Relaxed structures: I-42d ZnCN2(110) on F-43m CdS(110)

3 cells of ZnCN2(110) on 4 of CdS(110), with [1-1-3] along [1-1-1]; the film is strained by +1.4% and −4.6% in the plane and +0.1% along its normal. The learned potential PET-MAD placed the film on the substrate, for up to three pairs of terminations. DFT then relaxed up to 6 Å on each side of the interface, with the rest of the substrate held and the rest of the film rigid, and the same atoms of each slab alone.

The interface (36 C, 44 Cd, 72 N, 44 S and 36 Zn atoms), relaxed in r2SCAN+rVV10:
232
Lattice="8.2902 5.862 0 -8.2902 5.862 0 0 0 53.76" pbc="T T F"
S -2.065 1.59 7.167
S 2.08 1.59 7.167
S -2.065 7.452 7.167
S 2.08 7.452 7.167
Cd 0.007 0.443 7.816
Cd -4.138 6.305 7.816
Cd 0.007 6.305 7.816
Cd 4.152 6.305 7.816
Cd -2.067 2.965 9.264
Cd 2.078 2.965 9.264
Cd -2.067 8.827 9.264
Cd 2.078 8.827 9.264
S -4.14 4.418 9.433
S 0.006 4.418 9.433
S 4.151 4.418 9.433
S 0.005 10.28 9.433
S -2.069 1.511 11.405
S 2.076 1.511 11.405
S -2.069 7.373 11.405
S 2.076 7.373 11.405
Cd 0.003 0.048 11.499
Cd -4.142 5.91 11.499
Cd 0.003 5.91 11.499
Cd 4.149 5.91 11.499
Cd -2.072 2.931 13.509
Cd 2.072 2.931 13.509
S -4.145 4.396 13.509
S 0 4.396 13.509
S 4.145 4.396 13.509
Cd -2.073 8.793 13.509
Cd 2.072 8.793 13.509
S 0 10.258 13.509
Cd 0 0 15.581
S -2.073 1.466 15.581
S 2.073 1.466 15.581
Cd -4.145 5.862 15.581
Cd 0 5.862 15.581
Cd 4.145 5.862 15.581
S -2.072 7.327 15.581
S 2.072 7.327 15.581
Cd -2.072 2.931 17.654
Cd 2.072 2.931 17.654
S -4.145 4.396 17.654
S 0 4.396 17.654
S 4.145 4.396 17.654
Cd -2.073 8.793 17.654
Cd 2.072 8.793 17.654
S 0 10.258 17.654
Cd 0 0 19.727
S -2.073 1.466 19.727
S 2.073 1.466 19.727
Cd -4.145 5.862 19.727
Cd 0 5.862 19.727
Cd 4.145 5.862 19.727
S -2.072 7.327 19.727
S 2.072 7.327 19.727
Cd -2.072 2.931 21.799
Cd 2.072 2.931 21.799
S -4.145 4.396 21.799
S 0 4.396 21.799
S 4.145 4.396 21.799
Cd -2.073 8.793 21.799
Cd 2.072 8.793 21.799
S 0 10.258 21.799
Cd -8.23 5.901 23.828
Cd -0.03 5.892 23.843
S 2.065 7.304 23.846
S 6.235 7.292 23.846
S 2.098 1.526 23.894
Cd -4.188 5.844 23.867
Cd 4.14 5.85 23.88
S -2.125 7.326 23.873
S -4.134 4.2 25.816
S -0.041 10.159 25.791
Cd -1.956 2.904 25.893
S 0.032 4.436 25.922
Cd -2.209 8.865 25.89
Cd 2.114 2.953 26.046
Cd 2.012 8.711 25.956
S 4.109 4.564 26.083
Cd -4.098 5.842 27.669
Cd 0.061 11.673 27.748
Cd -0.281 5.899 27.939
S -6.166 7.187 27.901
Cd 4.234 6.252 28.01
S 1.906 7.286 28.049
S -2.238 7.482 27.987
S -1.846 1.612 28.069
N -0.333 4.347 29.836
N -3.529 4.882 29.778
N -0.606 10.685 29.77
C -1.772 10.421 29.976
Zn -0.667 2.331 30.057
N 5.329 4.243 30.113
C 0.911 4.517 30.065
C -4.646 4.551 30.135
N 2.083 4.642 30.147
Zn -3.23 8.092 30.152
Zn 2.175 8.093 30.229
N -5.791 4.189 30.401
N 3.92 7.117 30.617
N 1.012 1.45 30.799
Zn -1.88 5.138 30.826
Zn 3.764 5.097 30.94
Zn -7.353 5.254 30.917
C 2.194 1.734 30.972
N -1.675 7.155 30.984
C 5.014 7.527 31.004
C -0.517 7.489 31.172
N -4.904 7.785 31.232
N -2.165 2.007 31.384
N 0.652 7.759 31.432
N -2.008 4.812 32.821
N 3.547 4.919 32.901
N 0.756 10.794 32.886
C -3.133 5.148 33.178
Zn -4.565 7.525 33.242
C -0.385 11.072 33.233
Zn -1.796 1.686 33.345
C 2.404 5.184 33.255
Zn 0.977 7.513 33.406
N -4.254 5.536 33.463
N 6.767 5.556 33.504
N 1.271 5.518 33.554
N -2.894 8.451 33.723
N -0.11 2.588 33.761
N 2.648 8.466 33.758
Zn -5.908 4.596 33.918
Zn -0.398 4.57 33.923
Zn 5.152 4.568 33.945
C 1.018 2.241 34.076
C -1.781 8.093 34.077
C 3.768 8.116 34.098
N 2.157 1.962 34.441
N -0.659 7.803 34.48
N 4.896 7.831 34.48
N -6.159 4.84 35.896
N -0.632 4.84 35.896
N 4.895 4.84 35.896
C -1.715 4.47 36.329
C 3.812 4.47 36.329
C 1.048 10.332 36.329
Zn 2.412 2.095 36.482
Zn -0.352 7.957 36.482
Zn 5.175 7.957 36.482
N -1.403 1.133 36.721
N -2.786 4.064 36.735
N 2.74 4.064 36.735
N -4.166 6.995 36.721
N 1.36 6.995 36.721
N -0.023 9.926 36.735
Zn -4.496 5.026 36.974
Zn 1.03 5.026 36.974
Zn 6.557 5.026 36.974
C -0.333 1.542 37.132
C -3.096 7.404 37.132
C 2.431 7.404 37.132
N 0.749 1.911 37.562
N -2.015 7.773 37.562
N 3.512 7.773 37.562
N -4.78 4.861 38.972
N 0.747 4.861 38.972
N 6.274 4.861 38.972
C -5.861 5.237 39.398
C -0.334 5.237 39.398
C 5.193 5.237 39.398
Zn 1.028 1.756 39.559
Zn -1.735 7.618 39.559
Zn 3.791 7.618 39.559
N -2.785 2.716 39.801
N 2.741 2.716 39.801
N -6.932 5.65 39.809
N -1.405 5.65 39.809
N 4.121 5.65 39.809
N -0.022 8.578 39.801
Zn -3.116 4.686 40.049
Zn 2.411 4.686 40.049
Zn -0.352 10.548 40.049
C -1.714 2.302 40.204
C -4.477 8.164 40.204
C 1.049 8.164 40.204
N -0.634 1.932 40.635
N -3.398 7.794 40.635
N 2.129 7.794 40.635
N -3.388 4.827 42.046
N 2.139 4.827 42.046
N -0.625 10.689 42.046
C -4.503 4.54 42.451
C 1.024 4.54 42.451
C -1.739 10.402 42.451
Zn -0.374 2.205 42.612
Zn -3.137 8.067 42.612
Zn 2.39 8.067 42.612
N -5.614 4.194 42.818
N -0.087 4.194 42.818
N 5.44 4.194 42.818
N 1.323 1.293 42.953
N -1.44 7.155 42.953
N 4.087 7.155 42.953
Zn -7.288 5.193 43.072
Zn -1.761 5.193 43.072
Zn 3.766 5.193 43.072
C -5.843 7.466 43.316
C -0.317 7.466 43.316
C 5.21 7.466 43.316
N -1.952 1.844 43.716
N -4.716 7.706 43.716
N 0.811 7.706 43.716
N -2.005 4.888 45.051
N 3.522 4.888 45.051
N 0.758 10.75 45.051
C -3.116 5.118 45.496
C 2.411 5.118 45.496
C -0.352 10.98 45.496
Zn -1.781 1.573 45.774
Zn -5.845 4.413 45.82
Zn -0.319 4.413 45.82
Zn 5.208 4.413 45.82
Zn -4.544 7.435 45.774
Zn 0.982 7.435 45.774
N -4.232 5.435 45.865
N 1.295 5.435 45.865
N 6.822 5.435 45.865
N -0.219 2.576 46.289
N -2.982 8.438 46.289
N 2.545 8.438 46.289
C 0.948 2.15 46.441
C -1.815 8.012 46.441
C 3.712 8.012 46.441
N 2.056 1.754 46.615
N -0.708 7.615 46.615
N 4.819 7.615 46.615

The strained slab of I-42d ZnCN2(110) alone (36 C, 72 N and 36 Zn atoms), relaxed in r2SCAN+rVV10:
144
Lattice="8.2902 5.862 0 -8.2902 5.862 0 0 0 30.24" pbc="T T F"
N -3.468 5.023 6.736
N 2.059 5.023 6.736
N -0.704 10.885 6.736
C -4.578 4.648 6.941
C 0.949 4.648 6.942
C 6.476 4.648 6.942
N -5.747 4.225 7.108
N -0.221 4.225 7.108
N 5.306 4.225 7.108
N 1.271 1.361 7.535
N -1.492 7.223 7.535
N 4.035 7.223 7.535
Zn -0.335 2.389 7.565
Zn -7.32 5.217 7.601
Zn -1.793 5.217 7.601
Zn 3.734 5.217 7.601
Zn -3.098 8.251 7.564
Zn 2.429 8.251 7.564
C -5.899 7.538 7.898
C -0.372 7.538 7.898
C 5.155 7.538 7.899
N -2.015 1.901 8.331
N -4.779 7.763 8.33
N 0.748 7.763 8.33
N -1.954 4.949 9.669
N 3.573 4.949 9.669
N 0.809 10.811 9.669
C -3.079 5.188 10.083
C 2.448 5.188 10.083
C -0.315 11.05 10.083
Zn -1.77 1.601 10.31
Zn -4.533 7.463 10.31
Zn 0.994 7.463 10.31
N -4.203 5.501 10.453
N 1.324 5.501 10.453
N 6.851 5.501 10.453
N -0.092 2.6 10.565
N -2.856 8.462 10.565
N 2.671 8.462 10.565
Zn -5.902 4.593 10.762
Zn -0.375 4.592 10.762
Zn 5.152 4.593 10.762
C 1.017 2.246 10.939
C -1.746 8.108 10.939
C 3.78 8.108 10.939
N 2.131 1.953 11.351
N -0.633 7.815 11.351
N 4.894 7.815 11.351
N -6.164 4.848 12.755
N -0.637 4.848 12.755
N 4.89 4.848 12.755
C -1.72 4.479 13.188
C 3.807 4.479 13.188
C 1.044 10.341 13.188
Zn 2.407 2.104 13.341
Zn -0.356 7.966 13.341
Zn 5.171 7.966 13.341
N -1.408 1.142 13.58
N -2.791 4.073 13.594
N 2.736 4.073 13.594
N -4.171 7.004 13.58
N 1.356 7.004 13.58
N -0.028 9.935 13.594
Zn -4.501 5.035 13.833
Zn 1.026 5.035 13.833
Zn 6.553 5.035 13.833
C -0.337 1.55 13.99
C -3.101 7.412 13.99
C 2.426 7.412 13.99
N 0.744 1.919 14.422
N -2.019 7.781 14.422
N 3.507 7.781 14.422
N -4.784 4.869 15.831
N 0.743 4.869 15.831
N 6.269 4.869 15.831
C -5.866 5.246 16.257
C -0.339 5.246 16.257
C 5.188 5.246 16.257
Zn 1.023 1.765 16.418
Zn -1.74 7.627 16.418
Zn 3.787 7.627 16.418
N -2.79 2.724 16.66
N 2.737 2.724 16.66
N -6.937 5.658 16.669
N -1.41 5.658 16.669
N 4.117 5.658 16.669
N -0.027 8.586 16.66
Zn -3.12 4.694 16.907
Zn 2.407 4.694 16.907
Zn -0.357 10.556 16.907
C -1.719 2.31 17.063
C -4.482 8.172 17.063
C 1.045 8.172 17.063
N -0.639 1.941 17.494
N -3.402 7.803 17.494
N 2.124 7.803 17.494
N -3.393 4.836 18.905
N 2.134 4.836 18.905
N -0.629 10.698 18.905
C -4.507 4.549 19.31
C 1.019 4.549 19.31
C -1.744 10.411 19.31
Zn -0.378 2.214 19.471
Zn -3.142 8.076 19.471
Zn 2.385 8.076 19.471
N -5.618 4.202 19.677
N -0.091 4.202 19.677
N 5.435 4.202 19.677
N 1.319 1.302 19.812
N -1.445 7.164 19.812
N 4.082 7.164 19.812
Zn -7.293 5.202 19.931
Zn -1.766 5.202 19.931
Zn 3.761 5.202 19.931
C -5.848 7.475 20.175
C -0.321 7.475 20.175
C 5.205 7.475 20.175
N -1.957 1.853 20.575
N -4.72 7.715 20.575
N 0.807 7.715 20.575
N -2.01 4.896 21.91
N 3.517 4.896 21.91
N 0.753 10.758 21.91
C -3.121 5.127 22.355
C 2.406 5.126 22.355
C -0.357 10.989 22.355
Zn -1.786 1.582 22.633
Zn -4.549 7.444 22.633
Zn 0.978 7.444 22.633
Zn -5.85 4.421 22.679
Zn -0.323 4.421 22.679
Zn 5.204 4.421 22.679
N -4.237 5.444 22.724
N 1.29 5.444 22.724
N 6.817 5.444 22.724
N -0.223 2.585 23.148
N -2.987 8.447 23.148
N 2.54 8.447 23.148
C 0.944 2.158 23.3
C -1.82 8.02 23.3
C 3.707 8.02 23.3
N 2.051 1.762 23.474
N -0.713 7.624 23.474
N 4.814 7.624 23.474
